Relaxed crystal structures

MgNiP2O7 (C2), relaxed in r2SCAN+U:
{"group": "C2", "cell": {"a": 6.446, "b": 8.27, "c": 4.492, "beta": 103.3}, "sites": [["Mg", "2a", 0, 0, 0], ["Ni", "2a", 0, 0.3737, 0], ["P", "4c", 0.2197, 0.692, 0.407], ["O", "2b", 0, 0.7093, 0.5], ["O", "4c", 0.12, 0.1867, 0.2854], ["O", "4c", 0.2216, 0.5372, 0.2256], ["O", "4c", 0.2333, 0.8433, 0.2179]]}

MgNiP2O7 (Cc), relaxed in r2SCAN+U:
{"group": "Cc", "cell": {"a": 6.303, "b": 7.316, "c": 10.692, "beta": 105.73}, "sites": [["Mg", "4a", 0.5697, 0.2084, 0.6474], ["Ni", "4a", 0.4334, 0.0726, 0.3536], ["P", "4a", 0.0397, 0.2799, 0.5981], ["P", "4a", 0.9376, 0.9936, 0.3856], ["O", "4a", 0.0362, 0.4666, 0.5337], ["O", "4a", 1.0101, 0.8156, 0.4597], ["O", "4a", 0.8864, 0.2839, 0.6875], ["O", "4a", 0.6996, 0.9737, 0.3019], ["O", "4a", 0.2643, 0.2025, 0.659], ["O", "4a", 0.0986, 0.0687, 0.3151], ["O", "4a", 0.9121, 0.1431, 0.4877]]}

MgNiP2O7 (Cc), relaxed in r2SCAN+U:
{"group": "Cc", "cell": {"a": 6.266, "b": 20.619, "c": 4.815, "beta": 130.35}, "sites": [["Mg", "4a", 0.4276, 0.0556, 0.3632], ["Ni", "4a", 0.5476, 0.2014, 0.6241], ["P", "4a", 0.8296, 0.0721, 0.1979], ["P", "4a", 0.1171, 0.1778, 0.7706], ["O", "4a", 0.6709, 0.1102, 0.8422], ["O", "4a", 0.3448, 0.1466, 0.141], ["O", "4a", 0.6209, 0.0275, 0.1704], ["O", "4a", 0.9272, 0.2203, 0.7912], ["O", "4a", 0.0952, 0.0408, 0.3204], ["O", "4a", 0.2168, 0.2115, 0.5935], ["O", "4a", 0.9129, 0.1204, 0.5131]]}

Mg2P2O7 (Fdd2), no spin, relaxed in r2SCAN+U:
{"group": "Fdd2", "cell": {"a": 20.671, "b": 7.39, "c": 6.269}, "sites": [["Mg", "16b", 0.1778, 0.3141, 0.746], ["P", "16b", 0.1972, 0.3938, 0.2349], ["O", "16b", 0.2322, 0.5741, 0.2649], ["O", "16b", 0.1535, 0.4065, 0.0383], ["O", "16b", 0.1649, 0.3208, 0.4326], ["O", "8a", 0.25, 0.25, 0.1593]]}

MgNiP2O7 (C2), relaxed in r2SCAN+U:
{"group": "C2", "cell": {"a": 7.326, "b": 6.287, "c": 10.97, "beta": 110.08}, "sites": [["Mg", "4c", 0.143, 0.746, 0.6471], ["Ni", "4c", 0.492, 1.0044, 0.8548], ["P", "4c", 0.198, 0.2374, 0.6058], ["P", "4c", 0.5879, 0.495, 0.8934], ["O", "4c", 0.344, 0.2669, 0.5362], ["O", "4c", 0.8063, 0.5291, 0.9628], ["O", "4c", 0.2537, 0.0398, 0.6929], ["O", "4c", 0.5569, 0.2975, 0.807], ["O", "4c", 0.1562, 0.4338, 0.6703], ["O", "4c", 0.4767, 0.6894, 0.8262], ["O", "2b", 0, 0.1604, 0.5], ["O", "2a", 0, 0.9219, 0]]}

MgNiP2O7 (P21), relaxed in r2SCAN+U:
{"group": "P2_1", "cell": {"a": 4.851, "b": 8.312, "c": 6.848, "beta": 110.91}, "sites": [["Ni", "2a", 0.2317, 0.25, 0.2395], ["Mg", "2a", 0.7877, 0.3789, 0.7979], ["P", "2a", 0.8161, 0.4614, 0.4282], ["P", "2a", 0.6089, 0.0615, 0.9821], ["O", "2a", 0.4167, 0.0612, 0.1159], ["O", "2a", 0.8016, 0.2103, 0.0075], ["O", "2a", 0.1038, 0.0593, 0.3711], ["O", "2a", 0.0708, 0.4246, 0.3628], ["O", "2a", 0.7752, 0.9027, 1.0043], ["O", "2a", 0.5977, 0.5799, 0.2569], ["O", "2a", 0.6433, 0.3163, 0.4655]]}

MgNiP2O7 (P1), relaxed in r2SCAN+U:
{"group": "P1", "cell": {"a": 4.967, "b": 4.694, "c": 15.298, "alpha": 94.24, "beta": 93.45, "gamma": 98.46}, "sites": [["Mg", "1a", 0.4434, 0.087, 0.0752], ["Mg", "1a", 0.4003, 0.548, 0.9223], ["Mg", "1a", 0.9868, 0.2504, 0.604], ["Ni", "1a", 0.6135, -0.0029, 0.2733], ["Ni", "1a", 0.4964, 0.3637, 0.7238], ["Ni", "1a", 0.1202, 0.0553, 0.4029], ["P", "1a", 0.8519, 0.6666, 0.0948], ["P", "1a", 0.1702, 0.4199, 0.238], ["P", "1a", 0.8002, 0.1144, 0.8996], ["P", "1a", 0.0526, 0.7881, 0.7569], ["P", "1a", 0.7106, 0.5043, 0.4257], ["P", "1a", 0.4175, 0.8129, 0.572], ["O", "1a", 0.7065, 0.8792, 0.1477], ["O", "1a", 0.3855, 0.2596, 0.1979], ["O", "1a", 0.6307, 0.4665, 0.0356], ["O", "1a", 0.9923, 0.2273, 0.2957], ["O", "1a", 0.1002, 0.8024, 0.0524], ["O", "1a", 0.2816, 0.7146, 0.283], ["O", "1a", 0.955, 0.4488, 0.1595], ["O", "1a", 0.6309, 0.3019, 0.8483], ["O", "1a", 0.2869, 0.6602, 0.8], ["O", "1a", 0.6103, 0.9467, 0.9598], ["O", "1a", 0.8628, 0.5666, 0.6947], ["O", "1a", 0.0708, 0.2686, 0.94], ["O", "1a", 0.1464, 0.0663, 0.7143], ["O", "1a", 0.862, 0.8611, 0.8321], ["O", "1a", 0.572, 0.6951, 0.4937], ["O", "1a", 0.929, 0.3685, 0.4755], ["O", "1a", 0.4963, 0.2597, 0.3823], ["O", "1a", 0.8137, 0.7309, 0.3644], ["O", "1a", 0.1833, 0.9458, 0.53], ["O", "1a", 0.6187, 0.0448, 0.6258], ["O", "1a", 0.3257, 0.5492, 0.6206]]}

MgNiP2O7 (P1), relaxed in r2SCAN+U:
{"group": "P1", "cell": {"a": 4.911, "b": 4.742, "c": 25.595, "alpha": 87.88, "beta": 87.29, "gamma": 98.67}, "sites": [["Mg", "1a", 0.4142, 0.0562, 0.0449], ["Mg", "1a", 0.0388, 0.1734, 0.5507], ["Mg", "1a", 0.7483, 0.0079, 0.3609], ["Mg", "1a", 0.0177, 0.6499, 0.6412], ["Mg", "1a", 0.4261, 0.584, 0.9543], ["Ni", "1a", 0.505, 0.8849, 0.1628], ["Ni", "1a", 0.2096, 0.0707, 0.4325], ["Ni", "1a", 0.9559, 0.9005, 0.2417], ["Ni", "1a", 0.1091, 0.4785, 0.7592], ["Ni", "1a", 0.5842, 0.4699, 0.8363], ["P", "1a", 0.8134, 0.6256, 0.0564], ["P", "1a", 0.0765, 0.3211, 0.1416], ["P", "1a", 0.4462, 0.7468, 0.5373], ["P", "1a", 0.7547, 0.4812, 0.4522], ["P", "1a", 0.5409, 0.3362, 0.2543], ["P", "1a", 0.1896, 0.5827, 0.3416], ["P", "1a", 0.4175, 0.2176, 0.6536], ["P", "1a", 0.6804, 0.9113, 0.739], ["P", "1a", 0.835, 0.1572, 0.9403], ["P", "1a", 0.1453, 0.8902, 0.8547], ["O", "1a", 0.6494, 0.8155, 0.0882], ["O", "1a", 0.3075, 0.1744, 0.1181], ["O", "1a", 0.6116, 0.4526, 0.0213], ["O", "1a", 0.8727, 0.1098, 0.1767], ["O", "1a", 0.0809, 0.778, 0.0308], ["O", "1a", 0.1715, 0.5964, 0.1674], ["O", "1a", 0.8915, 0.3796, 0.0943], ["O", "1a", 0.2983, 0.9551, 0.5065], ["O", "1a", 0.9746, 0.3355, 0.4776], ["O", "1a", 0.2299, 0.556, 0.5731], ["O", "1a", 0.5877, 0.2867, 0.4152], ["O", "1a", 0.7035, 0.8827, 0.5616], ["O", "1a", 0.864, 0.7758, 0.427], ["O", "1a", 0.5349, 0.5213, 0.4975], ["O", "1a", 0.3719, 0.4992, 0.2941], ["O", "1a", 0.7405, 0.1816, 0.2845], ["O", "1a", 0.3432, 0.1095, 0.2285], ["O", "1a", 0.6719, 0.5859, 0.2179], ["O", "1a", 0.9684, 0.7327, 0.3171], ["O", "1a", 0.3719, 0.791, 0.3735], ["O", "1a", 0.0809, 0.3003, 0.3706], ["O", "1a", 0.2503, 0.4076, 0.6847], ["O", "1a", 0.9138, 0.7739, 0.714], ["O", "1a", 0.2202, 0.0439, 0.6178], ["O", "1a", 0.482, 0.6921, 0.7732], ["O", "1a", 0.686, 0.369, 0.6283], ["O", "1a", 0.7706, 0.1851, 0.7662], ["O", "1a", 0.4918, 0.9745, 0.6925], ["O", "1a", 0.681, 0.3626, 0.9101], ["O", "1a", 0.3643, 0.7441, 0.8805], ["O", "1a", 0.6223, 0.9633, 0.9764], ["O", "1a", 0.9684, 0.6826, 0.821], ["O", "1a", 0.0908, 0.2959, 0.9646], ["O", "1a", 0.2534, 0.1753, 0.8265], ["O", "1a", 0.9275, 0.9368, 0.9001]]}

MgNiP2O7 (P1), relaxed in HSE06:
{"group": "P1", "cell": {"a": 4.967, "b": 4.701, "c": 15.373, "alpha": 93.96, "beta": 93.42, "gamma": 98.68}, "sites": [["Mg", "1a", 0.4434, 0.087, 0.0752], ["Mg", "1a", 0.3995, 0.5506, 0.9216], ["Mg", "1a", 0.9847, 0.2559, 0.6042], ["Ni", "1a", 0.6107, 1, 0.2723], ["Ni", "1a", 0.4918, 0.3706, 0.724], ["Ni", "1a", 0.1148, 0.0698, 0.4042], ["P", "1a", 0.8498, 0.6682, 0.0946], ["P", "1a", 0.1678, 0.42, 0.2367], ["P", "1a", 0.7972, 0.1189, 0.8987], ["P", "1a", 0.0497, 0.7927, 0.7569], ["P", "1a", 0.7066, 0.5104, 0.4261], ["P", "1a", 0.4147, 0.8187, 0.5715], ["O", "1a", 0.7046, 0.879, 0.1472], ["O", "1a", 0.3793, 0.2559, 0.197], ["O", "1a", 0.6288, 0.4691, 0.0357], ["O", "1a", 0.9884, 0.232, 0.2952], ["O", "1a", 0.0973, 0.8061, 0.0526], ["O", "1a", 0.2827, 0.713, 0.2801], ["O", "1a", 0.9531, 0.4505, 0.1588], ["O", "1a", 0.6267, 0.3051, 0.8478], ["O", "1a", 0.2825, 0.6639, 0.7997], ["O", "1a", 0.6083, 0.9497, 0.9587], ["O", "1a", 0.8587, 0.5714, 0.6959], ["O", "1a", 0.0663, 0.275, 0.9386], ["O", "1a", 0.1451, 0.069, 0.7136], ["O", "1a", 0.8612, 0.8691, 0.8315], ["O", "1a", 0.5658, 0.694, 0.4943], ["O", "1a", 0.9235, 0.3735, 0.4756], ["O", "1a", 0.4933, 0.2677, 0.382], ["O", "1a", 0.8132, 0.7399, 0.3665], ["O", "1a", 0.1826, 0.9528, 0.5296], ["O", "1a", 0.6169, 0.0498, 0.6242], ["O", "1a", 0.3207, 0.558, 0.6211]]}
